Relaxed point defects in WMo (Cmmm)

Each is one defect in a periodic cell, named by the atoms that it adds and removes. Nearby atoms may have rearranged, and its site needn't be the most stable one. Unless it was free, the lattice is the bulk crystal's, which may come from another functional.

One interstitial H atom (HMo16W16), relaxed in r2SCAN with the lattice free:
33
Lattice="0 0.0022 8.9463 0 -8.9629 17.8904 6.3293 13.4454 -22.3624" pbc="T T T"
Mo 4.76 8.944 -11.193
W 4.771 6.711 -8.965
H 3.183 5.02 -7.268
Mo 4.769 8.957 -6.721
W 3.183 4.464 -4.474
W 4.767 6.707 -4.484
Mo 4.77 4.464 -2.259
Mo 3.183 6.713 -2.254
W 3.183 4.449 -0.073
W 1.599 2.221 -0.015
W 4.767 2.221 -0.015
Mo 1.597 -0.008 2.223
Mo 3.183 2.214 2.223
Mo 4.823 4.441 2.244
W 0.022 -0.017 4.456
W 3.183 -0.011 4.46
W 1.6 2.221 4.463
W 4.766 2.221 4.463
Mo 0.025 -2.264 6.696
Mo 1.606 -0.019 6.697
Mo 3.183 2.223 6.69
W 1.595 -2.252 8.926
W 0.027 -0.016 8.939
W 3.183 -0.01 8.928
Mo 1.543 -4.524 11.188
Mo 0.016 -2.255 11.169
Mo 3.183 -2.191 11.184
W 0.01 -4.499 13.411
W 1.599 -2.256 13.406
Mo 0.02 -6.738 15.641
Mo 1.596 -4.499 15.631
W 0.015 -4.497 17.874
Mo 0.012 -6.744 20.114
